Relaxed structures: P-62m Yb3Si5(10-10) on Fm-3m Rb2PtCl6(111)

3 cells of Yb3Si5(10-10) on 2 of Rb2PtCl6(111), with [1-210] along [10-1]; the film is strained by +1.5% and −4.3% in the plane and +1.3% along its normal. The learned potential PET-MAD placed the film on the substrate, for up to three pairs of terminations. DFT then relaxed up to 6 Å on each side of the interface, with the rest of the substrate held and the rest of the film rigid, and the same atoms of each slab alone.

The interface (48 Cl, 8 Pt, 16 Rb, 30 Si and 18 Yb atoms), relaxed in r2SCAN+rVV10:
120
Lattice="6.9548 0 0 0 12.0461 0 0 0 48" pbc="T T F"
Cl 1.659 0.958 7.407
Cl 5.301 0.957 7.407
Cl 3.479 4.114 7.404
Cl 1.824 6.98 7.407
Cl 5.136 6.981 7.407
Cl 0.002 10.137 7.404
Rb 0.005 4.013 7.509
Rb 3.483 10.036 7.509
Pt 0.004 0.002 8.747
Pt 3.481 6.025 8.747
Cl 0.001 1.897 10.118
Cl 1.839 5.074 10.115
Cl 5.122 5.077 10.117
Cl 3.479 7.92 10.118
Cl 1.644 11.101 10.117
Cl 5.316 11.097 10.115
Rb 3.481 2.01 10.216
Rb 0.003 8.033 10.216
Rb 0 0 13.058
Cl 3.477 0.103 13.131
Cl 1.828 2.96 13.131
Cl 5.127 2.96 13.131
Rb 3.477 6.023 13.058
Cl 0 6.126 13.131
Cl 1.65 8.983 13.131
Cl 5.305 8.983 13.131
Pt 3.477 2.008 14.477
Pt 0 8.031 14.477
Cl 1.828 1.055 15.824
Cl 5.127 1.055 15.824
Cl 3.477 3.913 15.824
Cl 1.65 7.078 15.824
Cl 5.305 7.078 15.824
Cl 0 9.935 15.824
Rb 0 4.015 15.897
Rb 3.477 10.038 15.897
Rb 3.477 2.008 18.736
Rb 0 8.031 18.736
Cl 0 2.111 18.809
Cl 1.65 4.968 18.809
Cl 5.305 4.968 18.809
Cl 3.477 8.134 18.809
Cl 1.828 10.991 18.809
Cl 5.127 10.991 18.809
Pt 0 4.015 20.156
Pt 3.477 10.038 20.156
Cl 1.65 3.063 21.503
Cl 5.305 3.063 21.503
Cl 0 5.92 21.503
Cl 1.828 9.086 21.503
Cl 5.127 9.086 21.503
Cl 3.477 11.943 21.503
Rb 0 0 21.576
Rb 3.477 6.023 21.576
Cl 5.213 6.872 24.235
Rb 3.506 9.888 24.238
Rb 6.871 3.949 24.321
Cl 0.036 9.892 24.295
Cl 1.772 6.711 24.705
Cl 3.359 3.969 24.799
Cl 5.564 0.801 25.235
Cl 1.752 0.557 25.346
Pt 3.486 5.932 25.993
Rb 6.658 8.077 26.683
Pt 0.056 11.81 26.674
Cl 3.465 8.047 27.135
Rb 3.611 2.071 27.27
Cl 5.272 4.97 27.293
Cl 5.266 11.15 28.121
Cl 1.578 10.894 28.286
Cl 0.706 2.579 28.564
Cl 1.524 5.936 28.629
Yb 2.151 8.344 29.522
Yb 6.504 4.662 29.752
Yb 6.844 0.441 29.855
Si 4.727 6.984 30.309
Si 4.525 2.509 30.432
Si 6.471 8.502 30.948
Si 1.394 2.592 32.036
Yb 3.582 4.671 32.118
Si 1.337 6.752 32.057
Si 1.503 10.538 32.052
Si 6.001 10.568 32.135
Si 5.951 2.66 32.206
Yb 3.699 0.56 32.283
Si 5.891 6.498 32.309
Yb 3.812 8.622 32.514
Yb 0.274 0.572 34
Yb 0.246 4.613 34.038
Si 2.511 2.62 34.123
Si 2.489 6.602 34.138
Yb 0.245 8.643 34.112
Si 2.549 10.659 34.157
Si 4.926 2.636 34.309
Si 4.979 10.645 34.343
Si 4.916 6.587 34.419
Yb 3.6 0.602 36.084
Si 1.177 2.61 36.075
Yb 3.6 4.617 36.084
Si 1.177 6.625 36.075
Yb 3.6 8.633 36.084
Si 1.177 10.64 36.075
Yb 6.934 0.602 38.05
Yb 6.934 4.618 38.05
Yb 6.934 8.633 38.05
Si 2.343 2.615 38.123
Si 4.686 2.61 38.125
Si 2.343 6.63 38.123
Si 4.686 6.625 38.125
Si 2.343 10.645 38.123
Si 4.686 10.641 38.125
Si 1.144 2.61 40.144
Si 1.144 6.625 40.144
Si 1.144 10.641 40.144
Si 5.767 2.614 40.206
Si 5.767 6.629 40.206
Si 5.767 10.645 40.206
Yb 3.471 0.602 40.251
Yb 3.471 4.617 40.251
Yb 3.471 8.632 40.251

The strained slab of P-62m Yb3Si5(10-10) alone (30 Si and 18 Yb atoms), relaxed in r2SCAN+rVV10:
48
Lattice="6.9548 0 0 0 12.0461 0 0 0 24" pbc="T T F"
Si 5.2 6.888 7.028
Si 5.2 9.582 7.027
Si 4.992 2.212 7.078
Yb 0.067 0.129 7.216
Yb 0.067 4.295 7.216
Yb 0.776 8.235 7.227
Si 1.475 2.212 8.926
Yb 3.83 0.189 9.044
Yb 3.83 4.236 9.044
Si 1.538 6.188 9.043
Si 1.537 10.282 9.043
Si 6.063 2.212 9.124
Si 6.092 6.233 9.117
Si 6.091 10.238 9.117
Yb 3.854 8.235 9.268
Yb 0.366 0.206 10.99
Si 2.668 2.212 11.007
Yb 0.366 4.218 10.99
Yb 0.426 8.235 11.02
Si 2.718 6.198 11.072
Si 2.718 10.273 11.072
Si 5.043 2.212 11.22
Si 5.1 6.236 11.251
Si 5.1 10.234 11.251
Yb 3.797 0.204 13.008
Si 1.373 2.212 12.999
Yb 3.797 4.219 13.008
Si 1.373 6.227 12.999
Yb 3.797 8.235 13.008
Si 1.373 10.242 12.999
Yb 0.175 0.205 14.973
Si 2.539 2.217 15.047
Si 4.883 2.212 15.048
Yb 0.175 4.22 14.973
Si 2.539 6.232 15.047
Si 4.883 6.228 15.048
Yb 0.175 8.235 14.973
Si 2.539 10.247 15.047
Si 4.883 10.243 15.048
Si 1.341 2.212 17.068
Si 5.964 2.216 17.129
Si 1.341 6.228 17.068
Si 5.964 6.231 17.129
Si 1.341 10.243 17.068
Si 5.964 10.247 17.129
Yb 3.667 0.204 17.174
Yb 3.667 4.219 17.174
Yb 3.667 8.235 17.174

The interface (48 Cl, 8 Pt, 16 Rb, 30 Si and 18 Yb atoms), relaxed in r2SCAN+rVV10:
120
Lattice="6.9548 0 0 0 12.0461 0 0 0 48" pbc="T T F"
Cl 1.659 0.958 7.346
Cl 5.301 0.957 7.346
Cl 3.479 4.114 7.343
Cl 1.824 6.98 7.346
Cl 5.136 6.981 7.346
Cl 0.002 10.137 7.343
Rb 0.005 4.013 7.448
Rb 3.483 10.036 7.448
Pt 0.004 0.002 8.686
Pt 3.481 6.025 8.686
Cl 0.001 1.897 10.057
Cl 1.839 5.074 10.054
Cl 5.122 5.077 10.056
Cl 3.479 7.92 10.057
Cl 1.644 11.101 10.056
Cl 5.316 11.097 10.054
Rb 3.481 2.01 10.154
Rb 0.003 8.033 10.154
Rb 0 0 12.997
Rb 3.477 6.023 12.997
Cl 3.477 0.103 13.069
Cl 1.828 2.96 13.069
Cl 5.127 2.96 13.069
Cl 0 6.126 13.069
Cl 1.65 8.983 13.069
Cl 5.305 8.983 13.069
Pt 3.477 2.008 14.416
Pt 0 8.031 14.416
Cl 1.828 1.055 15.763
Cl 5.127 1.055 15.763
Cl 3.477 3.913 15.763
Rb 0 4.015 15.836
Cl 1.65 7.078 15.763
Cl 5.305 7.078 15.763
Cl 0 9.935 15.763
Rb 3.477 10.038 15.836
Rb 3.477 2.008 18.675
Cl 0 2.111 18.748
Cl 1.65 4.968 18.748
Cl 5.305 4.968 18.748
Rb 0 8.031 18.675
Cl 3.477 8.134 18.748
Cl 1.828 10.991 18.748
Cl 5.127 10.991 18.748
Pt 0 4.015 20.095
Pt 3.477 10.038 20.095
Cl 1.65 3.063 21.442
Cl 5.305 3.063 21.442
Cl 0 5.92 21.442
Cl 1.828 9.086 21.442
Cl 5.127 9.086 21.442
Cl 3.477 11.943 21.442
Rb 0 0 21.515
Rb 3.477 6.023 21.515
Cl 3.462 3.834 24.158
Rb 0 4.154 24.256
Rb 3.463 10.084 24.272
Cl 5.513 1.099 24.487
Cl 1.783 0.946 24.646
Cl 4.798 7.056 24.561
Cl 0.034 10.263 24.588
Cl 1.615 7.071 24.722
Pt 0.07 0.123 25.97
Pt 3.281 6.207 26.064
Rb 3.753 2.341 26.791
Rb 6.583 8.169 26.896
Cl 5.242 11.315 27.249
Cl 0.248 2.249 27.269
Cl 5.015 5.351 27.337
Cl 1.648 11.17 27.54
Cl 1.68 5.428 27.665
Cl 3.093 8.398 28.594
Yb 1.105 2.942 29.769
Yb 1.866 6.542 30.188
Yb 1.563 11.006 30.245
Si 3.836 1.628 30.34
Si 6.2 7.88 30.343
Si 6.079 0.765 30.365
Si 6.071 5.19 30.427
Si 3.865 4.193 30.496
Si 4.133 8.993 30.464
Si 0.392 8.848 32.217
Si 0.402 1.001 32.331
Si 2.756 8.69 32.349
Si 2.763 0.89 32.376
Si 0.398 4.699 32.383
Yb 5.064 10.938 32.369
Si 2.766 4.758 32.548
Yb 4.939 6.742 32.643
Yb 5.064 2.799 32.668
Si 6.174 8.85 34.328
Yb 1.586 10.844 34.277
Si 6.209 0.767 34.366
Yb 1.545 2.806 34.427
Si 6.185 4.82 34.408
Yb 1.522 6.821 34.352
Si 2.783 0.809 36.304
Yb 5.051 2.806 36.268
Si 2.783 4.824 36.304
Yb 5.051 6.821 36.268
Si 2.783 8.84 36.304
Yb 5.051 10.836 36.268
Si 0.465 0.797 36.353
Si 0.465 4.813 36.353
Si 0.465 8.828 36.353
Si 3.856 0.797 38.385
Si 6.198 0.802 38.358
Si 3.856 4.812 38.385
Si 6.198 4.818 38.358
Si 3.856 8.827 38.385
Si 6.198 8.833 38.358
Yb 1.569 2.811 38.517
Yb 1.569 6.827 38.517
Yb 1.569 10.842 38.517
Yb 5.1 2.81 40.327
Yb 5.1 6.825 40.327
Yb 5.1 10.841 40.327
Si 2.915 0.804 40.478
Si 2.915 4.819 40.478
Si 2.915 8.834 40.478

The strained slab of P-62m Yb3Si5(10-10) alone (30 Si and 18 Yb atoms), relaxed in r2SCAN+rVV10:
48
Lattice="6.9548 0 0 0 12.0461 0 0 0 24" pbc="T T F"
Si 6.283 0.845 7.04
Si 6.283 4.86 7.04
Si 6.283 8.876 7.04
Si 3.901 0.846 7.052
Yb 1.663 2.853 7.14
Si 3.901 4.861 7.052
Yb 1.663 6.868 7.14
Si 3.901 8.877 7.052
Yb 1.663 10.884 7.14
Yb 5.131 2.853 9.029
Yb 5.131 6.868 9.029
Yb 5.131 10.883 9.029
Si 0.494 0.846 9.067
Si 0.494 4.861 9.067
Si 0.494 8.876 9.067
Si 2.872 0.845 9.208
Si 2.872 4.86 9.208
Si 2.872 8.876 9.208
Si 6.188 0.845 11.046
Si 6.188 4.86 11.046
Si 6.188 8.875 11.046
Yb 1.606 2.853 11.079
Yb 1.606 6.869 11.079
Yb 1.606 10.884 11.079
Si 0.479 0.842 13.039
Si 2.798 0.854 12.99
Yb 5.065 2.851 12.954
Si 0.479 4.858 13.039
Si 2.798 4.87 12.99
Yb 5.065 6.866 12.954
Si 0.479 8.873 13.039
Si 2.798 8.885 12.99
Yb 5.065 10.882 12.954
Si 6.212 0.847 15.044
Si 6.212 4.863 15.044
Si 6.212 8.878 15.044
Si 3.871 0.842 15.071
Si 3.871 4.857 15.071
Si 3.871 8.872 15.071
Yb 1.583 2.856 15.203
Yb 1.583 6.872 15.203
Yb 1.583 10.887 15.203
Yb 5.114 2.855 17.013
Yb 5.114 6.87 17.013
Yb 5.114 10.886 17.013
Si 2.929 0.849 17.165
Si 2.929 4.864 17.165
Si 2.929 8.88 17.165
